Relaxed point defects in SrCa3Sn4O12 (Pm)

Each is one defect in a periodic cell, named by the atoms that it adds and removes. Nearby atoms may have rearranged, and its site needn't be the most stable one. Unless it was free, the lattice is the bulk crystal's, which may come from another functional.

Sn in place of one O atom (Ca12O47Sn17Sr4, charge +5, atomic moments summing to 0.8 μB), loosely relaxed in r2SCAN:
80
Lattice="-11.1339 0 0.0007 -5.5636 7.9489 -5.6993 -5.5636 -7.9489 -5.6993" pbc="T T T"
Sr -11.176 0.039 -11.352
Sr -16.708 -0.007 -11.347
O -19.146 -0.005 -10.868
O -13.611 0.019 -10.932
O -15.622 -1.684 -9.958
O -15.703 1.779 -9.994
O -10.032 -1.616 -9.939
O -18.406 -2.42 -9.519
O -12.853 -2.394 -9.454
O -18.617 2.546 -9.461
O -12.82 2.476 -9.489
Ca -14.097 -0.061 -8.619
O -10.637 -3.979 -8.471
Ca -8.45 -0.095 -8.511
O -16.258 -3.977 -8.388
Sn -16.793 -2.005 -8.327
Sn -11.185 -2.02 -8.299
O -17.296 0.008 -8.26
Sn -16.698 1.929 -8.261
Sn -11.31 1.867 -8.256
O -16.417 3.971 -8.332
O -11.8 -0.045 -8.223
Ca -13.938 -3.981 -8.147
Ca -8.36 -3.974 -8.095
Ca -14.009 3.967 -8.035
Ca -7.512 3.969 -7.436
O -15.143 -1.548 -7.164
O -14.998 1.582 -7.202
O -9.536 1.663 -7.226
O -9.579 -1.556 -7.128
O -6.846 -5.655 -6.691
O -6.843 -2.299 -6.689
O -12.281 -5.54 -6.608
O -12.278 -2.416 -6.608
O -12.295 2.473 -6.622
O -12.296 5.477 -6.616
O -6.636 2.212 -6.488
O -6.636 5.728 -6.489
O -14.51 -3.973 -5.752
O -8.903 -3.979 -5.707
Sr -11.137 -0.001 -5.65
Sr -5.613 -0.044 -5.652
O -14.579 3.972 -5.69
Sn -13.925 -6.052 -5.621
Sn -13.923 -1.896 -5.627
O -8.868 3.969 -5.624
Sn -8.475 -5.951 -5.469
Ca -6.013 -3.979 -5.463
Sn -8.473 -2.008 -5.466
Sn -14.002 2.027 -5.456
Sn -14.005 5.917 -5.457
Sn -8.435 1.965 -5.423
Sn -8.435 5.974 -5.422
Ca -11.208 -3.977 -5.156
O -13.573 0.004 -5.171
O -8.049 -0.03 -5.229
Ca -11.234 3.974 -5.111
Ca -5.636 3.971 -5.014
O -4.592 -5.795 -4.291
O -4.588 -2.144 -4.293
O -10.141 -1.791 -4.296
O -10.055 1.675 -4.254
O -4.464 1.605 -4.237
O -13.053 -2.544 -3.761
O -7.251 -2.495 -3.791
O -12.839 2.423 -3.823
O -7.289 2.382 -3.755
Sn -14.715 -3.968 -3.744
Ca -8.536 0.064 -2.915
Ca -2.888 0.079 -2.812
Sn -11.134 -1.936 -2.562
Sn -5.75 -1.874 -2.557
O -11.732 -0.013 -2.56
Sn -11.232 1.999 -2.629
Sn -5.621 2.011 -2.599
O -6.24 0.037 -2.522
O -3.972 -1.682 -1.531
O -9.435 -1.584 -1.503
O -9.582 1.55 -1.459
O -4.019 1.54 -1.427

Sn in place of one Sr atom (Ca12O48Sn17Sr3, charge +2), loosely relaxed in r2SCAN:
80
Lattice="-11.1339 0 0.0007 -5.5636 7.9489 -5.6993 -5.5636 -7.9489 -5.6993" pbc="T T T"
O -13.04 -0.001 -11.018
O -19.097 0.003 -10.903
O -10.231 -1.43 -10.136
O -10.225 1.441 -10.134
O -15.506 -1.559 -9.955
O -15.503 1.56 -9.954
O -12.831 -2.452 -9.492
O -18.418 -2.386 -9.483
O -18.417 2.39 -9.481
O -12.831 2.455 -9.49
Ca -14.077 0.001 -8.588
O -16.169 -3.963 -8.529
O -10.631 -3.934 -8.532
Ca -8.406 0.005 -8.527
O -10.631 3.94 -8.529
O -16.167 3.966 -8.528
Sn -16.726 -1.995 -8.308
Sn -11.221 -1.965 -8.322
Sn -16.724 1.999 -8.308
Sn -11.221 1.971 -8.319
O -17.253 0.002 -8.216
O -11.805 0.003 -8.129
Ca -13.877 -3.917 -8.046
Ca -8.351 -3.949 -8.026
Ca -13.876 3.922 -8.045
Ca -8.348 3.957 -8.024
O -15.057 -1.606 -7.159
O -9.513 -1.606 -7.224
O -15.056 1.611 -7.158
O -9.515 1.608 -7.22
O -12.342 -5.556 -6.638
O -6.728 -5.456 -6.626
O -12.312 -2.422 -6.615
O -6.748 -2.374 -6.632
O -12.312 2.429 -6.612
O -6.747 2.372 -6.63
O -6.746 5.436 -6.642
O -12.349 5.563 -6.641
O -14.557 -4.017 -5.692
O -8.985 -3.967 -5.687
Sr -11.13 0 -5.714
Sr -5.586 0.004 -5.678
O -14.559 4.024 -5.69
O -8.991 3.969 -5.684
Sn -13.984 -5.955 -5.452
Sn -8.351 -5.929 -5.469
Sn -13.975 -2.01 -5.456
Sn -8.428 -2.01 -5.468
Sn -13.975 2.017 -5.455
Sn -8.429 2.014 -5.467
Sn -8.352 5.932 -5.47
Sn -13.988 5.963 -5.451
O -8.016 0.001 -5.306
Ca -11.266 -3.982 -5.186
Ca -5.701 -3.913 -5.161
O -13.525 0.003 -5.2
Ca -5.705 3.915 -5.164
Ca -11.271 3.997 -5.187
O -4.473 -1.677 -4.263
O -4.471 1.68 -4.262
O -10.028 -1.593 -4.198
O -10.026 1.59 -4.195
O -12.837 -2.426 -3.786
O -7.296 -2.384 -3.769
O -12.839 2.43 -3.781
O -7.294 2.389 -3.769
Ca -8.468 -0.001 -2.948
Ca -2.967 0.001 -2.89
Sn -11.22 -2.035 -2.601
Sn -5.617 -2.011 -2.601
Sn -11.217 2.038 -2.602
Sn -5.616 2.016 -2.601
O -6.146 0.003 -2.527
O -11.789 0.001 -2.197
O -3.935 -1.569 -1.43
O -3.93 1.575 -1.432
O -9.693 -1.378 -1.31
O -9.684 1.386 -1.314
Sn -10.986 0.014 -0.147
Sr -5.594 0.003 -0.001

Sn in place of one Sr atom (Ca12O48Sn17Sr3, charge +1, atomic moments summing to 0.9 μB), loosely relaxed in r2SCAN:
80
Lattice="-11.1339 0 0.0007 -5.5636 7.9489 -5.6993 -5.5636 -7.9489 -5.6993" pbc="T T T"
O -13.27 0.003 -11.009
O -19.08 0.002 -10.92
O -10.135 -1.522 -10.059
O -10.136 1.529 -10.059
O -15.54 -1.588 -9.953
O -15.54 1.592 -9.952
O -18.41 -2.399 -9.479
O -12.828 -2.443 -9.494
O -18.41 2.403 -9.478
O -12.828 2.448 -9.493
Ca -14.07 0.001 -8.609
Ca -8.434 0.002 -8.561
O -16.175 -3.968 -8.515
O -10.63 -3.947 -8.521
O -16.175 3.971 -8.515
O -10.629 3.952 -8.52
Sn -16.733 -1.998 -8.302
Sn -11.207 -1.976 -8.315
Sn -16.733 2.001 -8.302
Sn -11.207 1.981 -8.314
O -17.275 0.002 -8.209
O -11.788 0.003 -8.143
Ca -8.345 -3.96 -8.025
Ca -13.885 -3.923 -8.048
Ca -13.886 3.929 -8.047
Ca -8.344 3.965 -8.024
O -15.055 -1.596 -7.165
O -9.506 -1.596 -7.201
O -15.055 1.6 -7.165
O -9.507 1.6 -7.2
O -6.767 -5.434 -6.654
O -6.768 5.436 -6.655
O -12.328 -5.544 -6.629
O -12.307 -2.416 -6.616
O -6.737 -2.374 -6.616
O -12.307 2.421 -6.615
O -6.737 2.378 -6.615
O -12.328 5.549 -6.629
O -14.548 -3.998 -5.699
O -8.992 -3.966 -5.685
Sr -11.132 0.002 -5.706
Sr -5.581 0.002 -5.685
O -14.549 4.002 -5.698
O -8.992 3.971 -5.684
Sn -13.977 -5.949 -5.457
Sn -8.373 -5.933 -5.471
Sn -13.975 -2.008 -5.458
Sn -8.424 -2.01 -5.462
Sn -13.975 2.013 -5.458
Sn -8.424 2.015 -5.462
Sn -8.372 5.938 -5.472
Sn -13.978 5.954 -5.458
O -7.999 0.002 -5.278
Ca -11.267 -3.975 -5.168
Ca -5.698 -3.941 -5.159
O -13.529 0.002 -5.208
Ca -5.699 3.946 -5.16
Ca -11.267 3.981 -5.168
O -4.473 -1.667 -4.264
O -4.472 1.671 -4.264
O -10.03 -1.607 -4.217
O -10.029 1.61 -4.216
O -12.83 -2.438 -3.796
O -7.289 -2.403 -3.772
O -12.831 2.441 -3.795
O -7.288 2.407 -3.772
Ca -8.49 0.001 -2.929
Ca -2.961 0.002 -2.89
Sn -11.213 -2.018 -2.595
Sn -5.622 -2.01 -2.603
Sn -11.213 2.022 -2.595
Sn -5.622 2.014 -2.603
O -6.166 0.002 -2.523
O -11.789 0.002 -2.331
O -3.948 -1.577 -1.447
O -9.63 -1.448 -1.36
O -9.632 1.45 -1.358
O -3.947 1.581 -1.446
Sn -11.01 0.003 -0.079
Sr -5.581 0.002 -0.003

Sn in place of one Ca atom (Ca11O48Sn17Sr4, charge +2), loosely relaxed in r2SCAN:
80
Lattice="-11.1339 0 0.0007 -5.5636 7.9489 -5.6993 -5.5636 -7.9489 -5.6993" pbc="T T T"
O -13.592 0 -10.962
O -19.025 -0.003 -10.735
O -15.618 -1.646 -9.937
O -15.619 1.645 -9.938
O -9.871 -1.431 -9.816
O -9.878 1.431 -9.82
O -18.407 -2.495 -9.496
O -12.798 -2.408 -9.52
O -12.8 2.409 -9.521
O -18.413 2.484 -9.49
Sn -8.613 0.008 -8.685
Ca -14.068 -0.004 -8.609
O -16.203 -3.993 -8.486
O -10.615 -3.922 -8.513
O -10.617 3.921 -8.513
O -16.204 3.989 -8.487
Sn -16.796 -2.033 -8.305
Sn -11.2 -1.986 -8.293
Sn -16.797 2.029 -8.306
Sn -11.202 1.985 -8.295
O -17.674 -0.003 -8.217
O -11.766 0 -8.178
Ca -8.337 -4.052 -8.06
Ca -13.921 -3.954 -8.072
Ca -13.922 3.958 -8.072
Ca -8.338 4.045 -8.059
O -9.391 -1.417 -7.266
O -9.393 1.423 -7.263
O -15.131 -1.562 -7.181
O -15.131 1.556 -7.182
O -6.714 -5.574 -6.597
O -12.282 -5.547 -6.604
O -12.298 -2.391 -6.615
O -6.745 -2.412 -6.617
O -12.298 2.39 -6.615
O -6.742 2.409 -6.615
O -12.282 5.544 -6.607
O -6.715 5.571 -6.596
O -14.565 -3.985 -5.709
O -8.977 -3.943 -5.727
Sr -5.554 -0.001 -5.681
O -8.977 3.943 -5.725
O -14.565 3.981 -5.709
Sr -11.203 -0.001 -5.625
Sn -13.947 -5.919 -5.471
Sn -8.423 -5.928 -5.469
Sn -13.999 -2.013 -5.474
Sn -8.387 -1.987 -5.461
Sn -14 2.009 -5.475
Sn -8.385 1.987 -5.46
Sn -13.945 5.915 -5.473
Sn -8.423 5.926 -5.469
O -13.605 -0.002 -5.266
Ca -5.722 -3.923 -5.169
O -7.937 -0.001 -5.203
Ca -5.722 3.921 -5.168
Ca -11.251 -3.948 -5.141
Ca -11.253 3.948 -5.14
O -10.025 -1.664 -4.284
O -4.488 -1.694 -4.272
O -10.023 1.66 -4.283
O -4.487 1.691 -4.271
O -12.821 -2.39 -3.81
O -7.261 -2.447 -3.783
O -12.82 2.382 -3.81
O -7.26 2.448 -3.782
Ca -8.483 -0.004 -2.905
Ca -2.92 0 -2.909
Sn -11.176 -1.996 -2.598
Sn -5.622 -2.02 -2.605
Sn -11.174 1.992 -2.597
Sn -5.622 2.019 -2.604
O -11.723 -0.002 -2.538
O -6.166 0 -2.503
O -3.927 -1.625 -1.49
O -3.927 1.624 -1.49
O -9.501 -1.549 -1.423
O -9.501 1.542 -1.421
Sr -5.511 -0.002 -0.035
Sr -0.061 -0.002 -0.011

Sn in place of one Ca atom (Ca11O48Sn17Sr4, charge +1, atomic moments summing to 0.9 μB), loosely relaxed in r2SCAN:
80
Lattice="-11.1339 0 0.0007 -5.5636 7.9489 -5.6993 -5.5636 -7.9489 -5.6993" pbc="T T T"
Sr -11.156 -0.001 -11.394
O -13.564 -0.001 -10.966
O -19.045 -0.001 -10.841
O -15.597 -1.653 -9.952
O -15.596 1.652 -9.952
O -9.919 -1.505 -9.852
O -9.918 1.502 -9.852
O -18.374 -2.513 -9.519
O -12.811 -2.425 -9.514
O -12.811 2.424 -9.515
O -18.374 2.508 -9.518
Ca -14.081 -0.003 -8.616
Sn -8.582 0.001 -8.633
O -16.195 -3.992 -8.488
O -10.629 -3.947 -8.513
O -10.629 3.945 -8.513
O -16.195 3.989 -8.488
Sn -16.774 -2.026 -8.312
Sn -11.21 -1.997 -8.296
Sn -16.774 2.023 -8.311
Sn -11.209 1.995 -8.297
O -17.446 -0.001 -8.248
O -11.782 -0.001 -8.19
Ca -13.916 -3.963 -8.055
Ca -8.347 -4.015 -8.057
Ca -13.916 3.964 -8.055
Ca -8.347 4.011 -8.057
O -15.101 -1.581 -7.179
O -9.485 -1.514 -7.192
O -9.485 1.513 -7.191
O -15.1 1.577 -7.18
O -6.715 -5.559 -6.596
O -12.289 -5.539 -6.615
O -12.31 -2.403 -6.61
O -6.747 -2.407 -6.623
O -12.309 2.401 -6.61
O -6.747 2.405 -6.623
O -12.289 5.537 -6.615
O -6.715 5.557 -6.596
O -14.565 -3.984 -5.702
O -8.974 -3.959 -5.718
Sr -16.695 -0.001 -5.709
Sr -11.185 -0.002 -5.65
O -14.565 3.981 -5.702
O -8.974 3.957 -5.717
Sn -13.953 -5.926 -5.466
Sn -8.415 -5.933 -5.473
Sn -13.996 -2.015 -5.468
Sn -8.402 -1.996 -5.459
Sn -13.996 2.012 -5.468
Sn -8.401 1.994 -5.458
Sn -13.953 5.924 -5.466
Sn -8.415 5.931 -5.472
O -13.589 -0.001 -5.257
Ca -5.716 -3.925 -5.163
O -7.949 -0.001 -5.213
Ca -5.716 3.923 -5.163
Ca -11.252 -3.954 -5.144
Ca -11.252 3.953 -5.144
O -10.034 -1.656 -4.267
O -4.497 -1.682 -4.28
O -10.033 1.653 -4.266
O -4.497 1.679 -4.28
O -12.835 -2.389 -3.79
O -7.269 -2.438 -3.785
O -12.835 2.384 -3.79
O -7.269 2.437 -3.785
Ca -8.489 -0.003 -2.902
Ca -2.911 0 -2.908
Sn -11.18 -1.998 -2.593
Sn -5.624 -2.015 -2.605
Sn -11.179 1.995 -2.592
Sn -5.624 2.013 -2.605
O -11.731 -0.002 -2.514
O -6.17 -0.001 -2.499
O -3.926 -1.612 -1.493
O -3.926 1.61 -1.493
O -9.503 -1.561 -1.437
O -9.502 1.556 -1.437
Sr -5.527 -0.001 -0.013
